Relaxed point defects in ZnBe3Te4 (I-42m)

Each is one defect in a periodic cell, named by the atoms that it adds and removes. Nearby atoms may have rearranged, and its site needn't be the most stable one. Unless it was free, the lattice is the bulk crystal's, which may come from another functional.

Be in place of one Te atom (Be19Te23Zn6, charge -3, atomic moments summing to 0.5 μB), loosely relaxed in r2SCAN+rVV10:
48
Lattice="2.8763 -8.6288 -5.7371 2.8763 8.6288 -5.7371 8.6288 -2.8763 5.7371" pbc="T T T"
Be 5.695 -2.831 -8.66
Te 4.38 -4.418 -7.308
Te 7.131 -1.378 -7.256
Te 4.372 1.323 -7.248
Be 5.74 -0.051 -5.779
Zn 2.887 2.829 -5.755
Be 5.472 -6.082 -5.745
Zn 8.523 -2.937 -5.684
Zn 3.383 -7.318 -5.266
Te 6.979 -4.558 -4.304
Te 12.954 -4.283 -4.346
Te 4.364 -1.43 -4.291
Te 10.138 -1.403 -4.257
Te 7.127 1.345 -4.277
Te 4.373 4.382 -4.266
Be 4.804 -6.857 -3.846
Be 2.98 -6.027 -3.104
Be 5.701 -8.503 -2.957
Be 8.556 -5.807 -2.883
Be 5.702 -2.983 -2.903
Be 11.529 -2.951 -2.907
Be 2.844 -0.094 -2.871
Be 8.636 -0.026 -2.886
Be 5.744 2.853 -2.895
Te 4.222 1.476 -1.557
Te 10.053 -9.999 -1.455
Te 7.284 -7.327 -1.451
Te 4.18 -4.299 -1.516
Te 9.966 -4.285 -1.527
Te 7.233 -1.562 -1.535
Te 9.99 1.505 -1.489
Te 7.245 4.234 -1.488
Te 1.448 -1.42 -1.398
Zn 5.763 -5.751 -0.058
Be 8.676 -8.625 0.013
Zn 11.475 -5.844 -0.045
Be 8.606 -2.917 -0.029
Be 2.874 -2.849 -0.047
Zn 5.699 -0.035 -0.031
Be 8.658 2.92 0.031
Te 7.225 1.512 1.434
Te 10.003 -7.281 1.539
Te 7.257 -4.262 1.502
Te 4.245 -1.519 1.515
Te 9.967 -1.54 1.465
Be 8.568 0.006 2.828
Be 8.699 -5.72 2.914
Be 5.763 -2.86 2.888

One interstitial Be atom (Be37Te48Zn12, charge +2), relaxed in r2SCAN+rVV10:
97
Lattice="-8.6288 -8.6288 -5.7371 8.6288 -8.6288 -5.7371 5.7525 -5.7525 11.4742" pbc="T T T"
Te 1.497 -15.762 -9.987
Be 0 -14.403 -8.611
Te 1.339 -12.862 -7.23
Zn 2.87 -14.385 -5.831
Be 5.816 -11.445 -5.834
Be -0.01 -11.504 -5.719
Zn -2.881 -8.628 -5.725
Te 4.382 -18.647 -4.252
Te -1.389 -12.871 -4.251
Te 1.351 -15.906 -4.219
Te 4.389 -12.87 -4.216
Te 7.103 -10.156 -4.249
Te -4.39 -10.144 -4.247
Te 1.355 -10.128 -4.242
Te -1.368 -7.118 -4.244
Te 4.373 -7.126 -4.24
Be 2.865 -14.395 -2.981
Be -2.904 -11.516 -2.86
Be 8.624 -11.527 -2.888
Be -5.762 -8.638 -2.885
Be -0.006 -8.613 -2.86
Be 5.735 -8.637 -2.886
Be -2.882 -5.756 -2.877
Be 2.871 -5.751 -2.863
Be 2.879 -17.355 -2.845
Be -0.101 -14.377 -2.846
Be 5.838 -14.396 -2.842
Be 2.862 -11.421 -2.844
Te 4.251 -15.767 -1.453
Te 1.492 -13.008 -1.455
Te 7.276 -13.012 -1.469
Te -1.534 -9.986 -1.5
Te 4.246 -9.98 -1.47
Te 9.992 -10.011 -1.513
Te -4.241 -7.284 -1.497
Te 1.507 -7.263 -1.49
Te 7.239 -7.261 -1.506
Te -1.507 -4.26 -1.501
Te 4.23 -4.239 -1.483
Be 8.531 -8.726 -0.111
Be 8.64 -14.392 0.006
Zn 5.749 -11.506 0.009
Zn 11.484 -11.523 -0.002
Be -2.888 -8.629 0.017
Be 2.868 -8.612 0.003
Zn 0.008 -5.755 0.005
Zn 5.727 -5.755 -0.004
Be 2.867 -2.881 0.012
Zn -0.005 -0.016 -0.006
Zn 5.882 -17.401 0.124
Be 2.875 -14.382 0.097
Zn -0.136 -11.385 0.143
Te 4.215 -18.787 1.506
Te 1.497 -15.763 1.514
Te 7.269 -15.735 1.511
Te -1.536 -13.055 1.51
Te 4.255 -13.005 1.52
Te 9.99 -13.028 1.497
Te 1.531 -9.986 1.511
Te 7.257 -9.996 1.501
Te -1.502 -7.274 1.491
Te 4.234 -7.264 1.494
Te 1.509 -4.255 1.495
Be 2.87 -17.261 2.894
Be 8.638 -17.275 2.869
Be -0.002 -14.391 2.896
Be 5.742 -14.393 2.897
Be 11.505 -14.387 2.869
Be -2.901 -11.53 2.884
Be 2.869 -11.515 2.898
Be 8.627 -11.523 2.869
Be 0.007 -8.622 2.887
Be 5.728 -8.634 2.871
Be 2.869 -5.759 2.877
Te 10.118 -15.888 4.244
Te 7.108 -12.871 4.246
Te -1.353 -10.173 4.225
Te 4.378 -15.902 4.265
Te 1.359 -12.88 4.259
Te 12.856 -12.884 4.26
Te 10.123 -10.16 4.267
Te 4.383 -10.15 4.253
Te 1.364 -7.122 4.256
Te 7.095 -7.137 4.264
Te 4.375 -4.393 4.256
Zn 8.615 -14.369 5.742
Be 5.751 -11.506 5.745
Be 11.494 -11.529 5.744
Zn 2.874 -8.637 5.74
Be 5.722 -5.767 5.741
Be 0.002 -11.524 5.75
Zn 8.618 -8.635 5.754
Te 1.362 -10.148 7.226
Te 7.112 -10.145 7.236
Te 4.374 -7.13 7.236
Be 5.756 -8.627 8.604
Te 7.261 -7.276 9.991

Te in place of one Zn atom (Be36Te49Zn11, charge +2), relaxed in r2SCAN+rVV10:
96
Lattice="-8.6288 -8.6288 -5.7371 8.6288 -8.6288 -5.7371 5.7525 -5.7525 11.4742" pbc="T T T"
Te 1.703 -15.551 -9.81
Be -0.047 -14.318 -8.54
Te 1.37 -18.62 -7.222
Te -4.356 -12.893 -7.226
Te 1.373 -12.844 -7.204
Be 5.69 -11.565 -5.791
Zn -2.865 -14.39 -5.692
Zn 2.861 -14.397 -5.741
Be -5.681 -11.568 -5.676
Be -0.008 -11.486 -5.717
Te -8.62 -8.628 -5.738
Zn -2.855 -8.631 -5.734
Te 4.382 -18.6 -4.268
Te 1.363 -15.891 -4.245
Te -1.356 -12.864 -4.237
Te 4.367 -12.887 -4.238
Te -4.362 -10.142 -4.237
Te 1.366 -10.133 -4.24
Te -1.357 -7.122 -4.246
Te 4.373 -7.117 -4.243
Te 6.934 -10.328 -4.071
Be 2.877 -17.243 -2.87
Be 0.004 -14.376 -2.864
Be 5.759 -14.391 -2.872
Be 2.862 -11.5 -2.864
Be 0.004 -8.628 -2.862
Be -2.862 -5.761 -2.881
Be 2.87 -5.756 -2.852
Be 8.681 -11.57 -2.805
Be -2.853 -11.51 -2.849
Be -5.683 -8.675 -2.808
Be 5.69 -8.581 -2.803
Te 4.059 -21.304 -1.658
Te 1.49 -18.745 -1.496
Te -1.51 -15.74 -1.494
Te 4.244 -15.742 -1.497
Te -4.229 -13.019 -1.491
Te 1.513 -13.016 -1.49
Te 7.253 -13.034 -1.468
Te -1.497 -9.993 -1.483
Te 4.221 -10 -1.466
Te -4.212 -7.254 -1.471
Te 1.517 -7.269 -1.488
Te 7.266 -7.265 -1.48
Te -1.504 -4.255 -1.49
Zn 5.744 -17.235 0.003
Be -2.866 -14.377 -0.005
Be 2.895 -14.364 -0.016
Be 8.628 -14.403 0.001
Zn -5.736 -11.519 -0.009
Zn 0.022 -11.496 0.002
Zn 5.753 -11.499 0.017
Be -2.841 -8.626 0.004
Be 2.868 -8.619 0.021
Be 8.632 -8.632 0.014
Zn 0.014 -5.769 -0.004
Be 2.812 -20.066 0.059
Te 4.243 -18.75 1.496
Te 1.539 -15.749 1.469
Te 7.261 -15.744 1.493
Te -1.505 -13.012 1.488
Te 4.247 -13.016 1.488
Te 9.977 -13.007 1.47
Te 1.516 -9.99 1.501
Te 7.266 -9.989 1.492
Te -1.499 -7.259 1.493
Te 4.244 -7.27 1.501
Te 1.52 -4.26 1.497
Be 11.448 -14.423 2.81
Be 0.072 -14.327 2.812
Be -2.823 -11.437 2.811
Be 2.884 -17.242 2.884
Be 8.619 -17.249 2.86
Be 5.751 -14.378 2.868
Be 2.895 -11.495 2.857
Be 8.617 -11.502 2.868
Be 0.016 -8.615 2.865
Be 5.758 -8.628 2.874
Be 2.894 -5.764 2.883
Te -1.165 -16.08 4.077
Te 4.395 -15.889 4.248
Te 10.123 -15.884 4.246
Te 1.393 -12.865 4.247
Te 7.118 -12.87 4.238
Te -1.364 -10.113 4.248
Te 4.401 -10.147 4.241
Te 1.372 -7.114 4.249
Zn 8.604 -14.372 5.739
Be 5.746 -11.523 5.724
Be 0.068 -11.437 5.678
Zn 2.895 -8.629 5.704
Zn 8.609 -8.608 5.742
Te 7.126 -10.165 7.209
Te 1.391 -10.116 7.234
Te 4.394 -7.115 7.222
Be 5.712 -8.688 8.547

One interstitial Zn atom (Be36Te48Zn13, charge +2), relaxed in r2SCAN+rVV10:
97
Lattice="-8.6288 -8.6288 -5.7371 8.6288 -8.6288 -5.7371 5.7525 -5.7525 11.4742" pbc="T T T"
Te 1.506 -15.739 -9.985
Be -0.015 -14.377 -8.612
Te 1.385 -18.597 -7.201
Te -4.389 -12.864 -7.236
Te 1.356 -12.867 -7.233
Zn 2.83 -14.437 -5.788
Be -5.737 -11.473 -5.779
Be 5.694 -11.448 -5.786
Zn -2.886 -14.367 -5.734
Be -0.014 -11.509 -5.739
Zn 7.205 -12.951 -4.306
Te 4.338 -12.879 -4.263
Te -4.39 -10.147 -4.258
Te 1.358 -10.141 -4.257
Te 7.126 -10.089 -4.264
Te -1.374 -7.121 -4.252
Te 4.39 -7.11 -4.258
Te 4.389 -18.619 -4.246
Te 1.355 -15.892 -4.236
Te -1.372 -12.869 -4.249
Be 2.86 -17.273 -2.873
Be -0.011 -14.37 -2.867
Be -2.884 -11.514 -2.876
Be -5.76 -8.637 -2.902
Be -0.027 -8.644 -2.886
Be -2.912 -5.793 -2.896
Be 2.889 -5.73 -2.886
Be 5.686 -14.431 -2.81
Be 2.834 -11.464 -2.826
Be 8.677 -11.441 -2.809
Be 5.706 -8.59 -2.825
Te 4.23 -21.484 -1.501
Te 4.214 -15.771 -1.467
Te -1.512 -15.741 -1.491
Te 1.505 -13.01 -1.486
Te -1.522 -9.997 -1.498
Te 4.228 -9.985 -1.48
Te -4.252 -7.282 -1.512
Te 1.542 -7.297 -1.535
Te 7.254 -7.258 -1.487
Te -1.516 -4.24 -1.507
Te 7.249 -13.003 -1.444
Zn 0.073 -5.835 -0.08
Be 2.879 -20.117 -0.003
Zn 5.761 -17.267 0.01
Be -2.872 -14.383 -0.001
Be 2.863 -14.37 0.01
Be 8.666 -14.417 0.033
Zn -5.736 -11.514 0.006
Zn -0.014 -11.5 0.001
Be -2.912 -8.652 -0.037
Be 2.872 -8.627 0.029
Be 8.611 -8.615 0.011
Zn 5.701 -11.454 0.054
Te 4.238 -18.761 1.489
Te 7.26 -15.751 1.492
Te 1.508 -15.745 1.486
Te -1.517 -13.012 1.485
Te 4.235 -13.019 1.497
Te 9.998 -13.007 1.489
Te 1.504 -9.997 1.49
Te 7.264 -9.988 1.497
Te -1.525 -7.279 1.494
Te 4.242 -7.258 1.491
Te 1.523 -4.233 1.493
Be 0.015 -14.36 2.848
Be 8.621 -17.268 2.862
Be 2.879 -17.245 2.864
Be 5.756 -14.376 2.875
Be 11.513 -14.374 2.86
Be -2.868 -11.501 2.863
Be 2.873 -11.504 2.878
Be 8.623 -11.507 2.875
Be 0.038 -8.646 2.905
Be 5.751 -8.623 2.88
Be 2.892 -5.792 2.906
Te -1.35 -15.879 4.225
Te 4.391 -15.889 4.242
Te 10.113 -15.865 4.227
Te 1.364 -12.866 4.249
Te -1.363 -10.136 4.246
Te 4.391 -10.144 4.241
Te 10.127 -10.141 4.248
Te 4.383 -4.392 4.245
Te 7.113 -12.863 4.251
Te 1.375 -7.127 4.267
Zn 2.871 -14.385 5.724
Zn 8.612 -14.364 5.745
Zn -2.835 -14.33 5.673
Be 0.004 -11.505 5.734
Be 5.746 -11.502 5.737
Zn 2.902 -8.647 5.744
Zn 8.62 -8.619 5.736
Te 1.367 -10.137 7.225
Te 7.115 -10.137 7.225
Te 4.389 -7.115 7.229
Be 5.792 -8.594 8.582

Te in place of one Be atom (Be35Te49Zn12, charge +2), relaxed in r2SCAN+rVV10:
96
Lattice="-8.6288 -8.6288 -5.7371 8.6288 -8.6288 -5.7371 5.7525 -5.7525 11.4742" pbc="T T T"
Te 0.005 -14.391 -8.607
Te 1.641 -12.605 -6.973
Be 5.757 -11.508 -5.75
Be -0.043 -11.418 -5.662
Zn -2.87 -8.62 -5.723
Zn 2.961 -14.462 -5.647
Te -6.855 -7.398 -4.519
Te 4.385 -18.613 -4.252
Te -4.342 -10.188 -4.257
Te 1.348 -15.904 -4.24
Te -1.344 -12.871 -4.232
Te 4.406 -12.852 -4.225
Te 7.114 -10.15 -4.244
Te 1.365 -10.099 -4.203
Te -1.369 -7.111 -4.244
Te 4.379 -7.114 -4.244
Be 2.877 -17.269 -2.877
Be 5.78 -14.368 -2.875
Be 2.839 -11.533 -2.861
Be 8.634 -11.515 -2.868
Be 5.648 -8.722 -2.916
Be 2.854 -5.756 -2.87
Be -2.87 -5.749 -2.871
Be -0.006 -14.398 -2.848
Be -2.857 -11.524 -2.838
Be -5.663 -8.725 -2.825
Be -0.017 -8.594 -2.836
Te 4.245 -21.472 -1.508
Te 4.226 -15.713 -1.529
Te 1.488 -13.023 -1.485
Te 7.274 -13.013 -1.491
Te -1.511 -9.989 -1.486
Te 4.19 -10.035 -1.476
Te 9.996 -9.999 -1.495
Te -4.23 -7.273 -1.498
Te 1.505 -7.245 -1.476
Te -1.518 -4.242 -1.498
Te 4.227 -4.242 -1.497
Te 6.975 -7.532 -1.225
Zn 5.836 -17.167 -0.108
Be 2.869 -14.371 -0.005
Be 8.638 -14.371 -0.004
Zn -5.741 -11.51 0.002
Zn -0.012 -11.495 0.007
Zn 5.747 -11.526 -0.015
Be -2.866 -8.63 0.008
Be 2.853 -8.622 0.004
Zn -0.013 -5.737 0.006
Be 2.865 -2.884 0.004
Be 8.661 -8.725 0.074
Zn 5.655 -5.678 0.113
Te 3.986 -18.491 1.227
Te 1.46 -15.706 1.472
Te 7.269 -15.728 1.491
Te -1.527 -13.009 1.483
Te 4.245 -13.027 1.477
Te 9.998 -13.013 1.482
Te 1.509 -9.995 1.486
Te 7.235 -10.04 1.521
Te -1.509 -7.26 1.488
Te 4.198 -7.275 1.529
Te 1.505 -4.236 1.491
Be 8.727 -17.162 2.816
Be 11.53 -14.356 2.837
Be -2.874 -11.489 2.845
Be 2.904 -11.491 2.837
Be 2.78 -17.162 2.913
Be -0.033 -14.355 2.864
Be 5.742 -14.378 2.866
Be 8.608 -11.551 2.866
Be 0.012 -8.616 2.854
Be 5.739 -8.633 2.885
Be 2.851 -5.74 2.89
Te 4.38 -15.89 4.242
Te 10.186 -15.841 4.25
Te 1.409 -12.879 4.203
Te -1.349 -10.148 4.225
Te 4.383 -10.145 4.248
Te 10.09 -10.135 4.21
Te 7.101 -7.118 4.244
Te 4.384 -4.392 4.249
Te 7.1 -12.886 4.25
Te 1.355 -7.115 4.251
Zn 8.618 -14.378 5.734
Be 0.093 -11.461 5.657
Be 5.744 -11.51 5.733
Be 11.418 -11.543 5.661
Zn 2.875 -8.622 5.723
Zn 8.6 -8.626 5.731
Be 5.744 -5.754 5.737
Te 7.114 -10.154 7.214
Te 1.371 -10.135 7.228
Te 4.387 -7.122 7.218
Be 5.738 -8.654 8.576
Te 7.268 -7.304 9.943
Zn 5.675 -5.848 11.364

One Be vacancy (Be35Te48Zn12, charge -2), relaxed in r2SCAN+rVV10:
95
Lattice="-8.6288 -8.6288 -5.7371 8.6288 -8.6288 -5.7371 5.7525 -5.7525 11.4742" pbc="T T T"
Zn 0.066 -17.203 -11.418
Te 1.519 -15.711 -9.941
Te -1.328 -15.898 -7.28
Te 1.329 -12.864 -7.279
Te 1.365 -18.608 -7.242
Te -4.371 -12.878 -7.231
Zn 2.82 -14.315 -5.8
Be -5.738 -11.515 -5.756
Be 0.065 -11.518 -5.771
Be 5.756 -11.485 -5.723
Zn 2.888 -8.621 -5.712
Te 1.354 -15.889 -4.285
Te -1.356 -12.879 -4.281
Te 4.383 -12.869 -4.253
Te -4.366 -10.16 -4.261
Te 4.378 -18.617 -4.249
Te 1.358 -10.125 -4.237
Te 7.123 -10.123 -4.246
Te -1.376 -7.12 -4.249
Te 4.399 -7.112 -4.237
Be 2.85 -17.237 -2.886
Be -0.005 -14.388 -2.901
Be 5.739 -14.369 -2.869
Be -2.861 -11.529 -2.898
Be 2.865 -11.506 -2.873
Be 8.626 -11.487 -2.87
Be -5.759 -8.608 -2.944
Be 0 -8.622 -2.865
Be -2.894 -5.752 -2.866
Be 2.893 -5.752 -2.865
Be 5.776 -8.614 -2.805
Te 4.25 -21.481 -1.463
Te 4.237 -15.744 -1.502
Te 1.496 -13.022 -1.501
Te 7.261 -13.011 -1.49
Te -1.521 -9.994 -1.497
Te 4.216 -10.003 -1.493
Te -4.258 -7.26 -1.494
Te 1.503 -7.253 -1.484
Te -1.516 -4.234 -1.492
Zn 5.809 -5.825 -0.06
Be 2.884 -20.063 0.028
Be 2.864 -14.388 -0.012
Be 8.612 -14.387 0.013
Zn -0.01 -11.507 -0.006
Zn 5.736 -11.496 -0.004
Zn 11.484 -11.488 -0.012
Be -2.894 -8.618 -0.01
Be 2.869 -8.629 0.004
Be 8.56 -8.619 -0.035
Zn -0.013 -5.741 0.008
Zn 5.668 -17.306 0.053
Te 4.237 -18.809 1.535
Te 7.255 -15.763 1.485
Te 1.487 -15.736 1.48
Te -1.526 -13.007 1.492
Te 4.239 -13.027 1.479
Te 9.994 -13.016 1.491
Te 1.499 -9.994 1.494
Te 7.251 -10.006 1.496
Te -1.519 -7.265 1.493
Te 4.235 -7.258 1.487
Te 1.512 -4.237 1.49
Be 2.886 -17.287 2.796
Be 8.605 -17.262 2.938
Be -0.007 -14.379 2.864
Be 5.751 -14.403 2.864
Be 11.523 -14.355 2.895
Be -2.885 -11.491 2.89
Be 2.875 -11.519 2.858
Be 8.61 -11.508 2.869
Be -0.023 -8.643 2.89
Be 5.738 -8.634 2.862
Be 2.871 -5.76 2.868
Te 4.389 -15.914 4.227
Te 1.376 -12.873 4.233
Te 4.375 -10.142 4.248
Te 10.122 -10.14 4.224
Te 7.108 -7.117 4.235
Te 4.382 -4.385 4.244
Te 10.156 -15.866 4.253
Te 7.113 -12.885 4.25
Te -1.375 -10.142 4.277
Te 1.358 -7.121 4.252
Zn 2.89 -14.403 5.71
Be 5.748 -11.513 5.735
Zn 8.626 -8.632 5.724
Be 5.748 -5.751 5.733
Be -0.011 -11.568 5.765
Zn 2.862 -8.638 5.757
Te 1.351 -10.139 7.238
Te 7.117 -10.147 7.222
Te 4.387 -7.112 7.231
Be 5.761 -8.628 8.605
Te 7.259 -7.265 9.982
